Relaxed structures: Ir(001) on LaScO3(100) (orthorhombic perovskite structure)

The metal film is strained to fit the substrate, and the learned potential PET-MAD placed it. DFT then relaxed the substrate's upper half and the film's two nearest planes, with the rest of the film rigid.

The substrate's slab alone (8 La, 24 O and 8 Sc atoms), relaxed in r2SCAN+rVV10:
40
Lattice="0 5.6646 0 -8.0714 0 0 0 0 28.9115" pbc="T T F"
O -7.952 0.891 5.5
O -4.155 0.891 5.501
O -6.054 3.338 6.114
La -2.018 0.109 6.211
Sc -7.97 2.668 6.434
Sc -4.138 2.668 6.433
O -2.018 2.457 6.499
La -6.055 5.635 6.536
O -3.653 4.466 7.526
O -0.382 4.466 7.526
O -7.659 1.718 8.153
O -4.447 1.719 8.154
La -2.019 2.933 8.971
O -6.054 5.099 9.076
Sc -8.049 5.636 9.234
Sc -4.059 5.636 9.233
O -2.018 0.529 9.326
La -6.054 2.774 9.602
O -3.618 3.99 10.446
O -0.418 3.99 10.446
O -7.654 1.158 10.974
O -4.453 1.158 10.974
La -2.019 5.606 11.819
O -6.054 3.361 12.096
Sc -4.013 2.803 12.186
Sc -0.024 2.803 12.186
O -2.019 2.267 12.344
La -6.053 0.102 12.449
O -0.414 4.549 13.267
O -3.626 4.551 13.266
O -7.69 1.632 13.892
O -4.419 1.633 13.892
La -2.018 2.802 14.883
O -6.054 5.29 14.921
Sc -3.935 5.5 14.986
Sc -0.102 5.5 14.986
La -6.054 2.941 15.206
O -2.018 0.505 15.306
O -3.917 3.723 15.918
O -0.119 3.723 15.918

The strained film alone (24 Ir atoms), relaxed in r2SCAN+rVV10:
24
Lattice="0 5.6646 0 -8.0714 0 0 0 0 28.9115" pbc="T T F"
Ir -7.134 2.069 17.972
Ir -4.443 2.069 17.972
Ir -1.753 2.069 17.972
Ir -7.134 4.901 17.972
Ir -4.443 4.901 17.972
Ir -1.753 4.901 17.972
Ir -5.788 0.652 19.751
Ir -3.097 0.652 19.751
Ir -0.407 0.652 19.751
Ir -5.788 3.484 19.751
Ir -3.097 3.484 19.751
Ir -0.407 3.484 19.751
Ir -7.133 2.07 21.656
Ir -4.442 2.07 21.656
Ir -1.752 2.07 21.656
Ir -7.133 4.902 21.656
Ir -4.442 4.902 21.656
Ir -1.752 4.902 21.656
Ir -5.787 0.654 23.573
Ir -3.097 0.654 23.573
Ir -0.406 0.654 23.573
Ir -5.787 3.486 23.573
Ir -3.097 3.486 23.573
Ir -0.406 3.486 23.573
